Relaxed structures: Fm-3m Al(100) on Fd-3m TiW(100) [bcc (100)]

5 cells of Al(100) on 2 of TiW(100), with [031] along [001]; the film is strained by +0.8% and +0.8% in the plane and −0.8% along its normal. The learned potential PET-MAD placed the film on the substrate, for up to three pairs of terminations. DFT then relaxed up to 6 Å on each side of the interface, with the rest of the substrate held and the rest of the film rigid, and the same atoms of each slab alone.

The interface (Al30Ti16W16), relaxed in r2SCAN+rVV10:
62
Lattice="4.4839 4.4839 0 -4.4839 4.4839 0 0 0 38.4" pbc="T T F"
Ti -2.236 4.485 7.617
Ti 2.248 4.485 7.617
W -0.001 2.241 7.865
W -0.001 6.725 7.865
W -4.483 4.483 9.216
W 0 4.483 9.216
Ti -2.242 6.724 9.196
Ti 2.242 6.724 9.196
Ti -0.003 2.242 10.786
W -2.242 4.483 10.825
W 2.242 4.483 10.825
Ti -0.003 6.726 10.786
Ti 0 0 12.394
W -2.242 2.242 12.394
W 2.242 2.242 12.394
Ti 0 4.484 12.394
W -0.003 2.242 13.961
Ti -2.242 4.482 13.969
Ti 2.241 4.487 13.969
W 0.003 6.727 13.961
W 0 0.002 15.585
Ti -2.242 2.244 15.562
Ti 2.241 2.244 15.555
W 0 4.486 15.58
W -2.243 4.482 17.136
W 2.243 4.491 17.136
Ti -0.011 2.245 17.162
Ti 0.007 6.73 17.161
W 2.238 2.246 18.579
Ti -4.479 4.487 18.618
Ti 0.004 4.489 18.61
W -2.246 2.246 18.715
Al 0.15 2.258 20.236
Al -0.163 6.717 20.234
Al 2.251 4.33 20.251
Al -2.239 4.651 20.253
Al 2.231 6.734 21.325
Al 2.23 2.259 22.437
Al -0.335 3.154 22.835
Al -3.143 4.173 22.843
Al 3.129 4.824 22.845
Al 0.313 5.848 22.84
Al -2.251 2.258 24.704
Al 0.452 1.392 24.763
Al 1.367 4.038 24.763
Al -1.387 4.962 24.765
Al -0.471 7.608 24.765
Al 2.232 2.258 26.72
Al -0.458 3.155 26.72
Al -3.148 4.052 26.72
Al 3.129 4.949 26.72
Al 0.439 5.845 26.72
Al 0.438 1.361 28.72
Al -2.253 2.258 28.72
Al 1.335 4.052 28.72
Al -1.356 4.948 28.72
Al -0.459 7.639 28.72
Al 2.231 2.256 30.738
Al -0.459 3.153 30.738
Al -3.149 4.05 30.738
Al 3.128 4.946 30.738
Al 0.438 5.843 30.738

The strained slab of Fm-3m Al(100) alone (Al30), relaxed in r2SCAN+rVV10:
30
Lattice="4.4839 4.4839 0 -4.4839 4.4839 0 0 0 24" pbc="T T F"
Al 0.44 1.365 7.08
Al -2.25 2.262 7.08
Al 1.337 4.056 7.08
Al -1.353 4.952 7.08
Al -0.457 7.643 7.08
Al 2.234 2.262 9.078
Al -0.457 3.159 9.078
Al -3.147 4.056 9.078
Al 3.131 4.952 9.078
Al 0.44 5.849 9.078
Al 0.44 1.366 11.046
Al -2.25 2.262 11.046
Al 1.337 4.056 11.046
Al -1.353 4.953 11.046
Al -0.457 7.643 11.046
Al 2.234 2.263 13.004
Al -0.457 3.159 13.004
Al -3.147 4.056 13.004
Al 3.13 4.953 13.004
Al 0.44 5.85 13.004
Al 0.439 1.366 15.005
Al -2.251 2.262 15.005
Al 1.336 4.056 15.005
Al -1.354 4.953 15.005
Al -0.458 7.643 15.005
Al 2.233 2.26 17.022
Al -0.457 3.157 17.022
Al -3.148 4.054 17.022
Al 3.13 4.951 17.022
Al 0.439 5.847 17.022
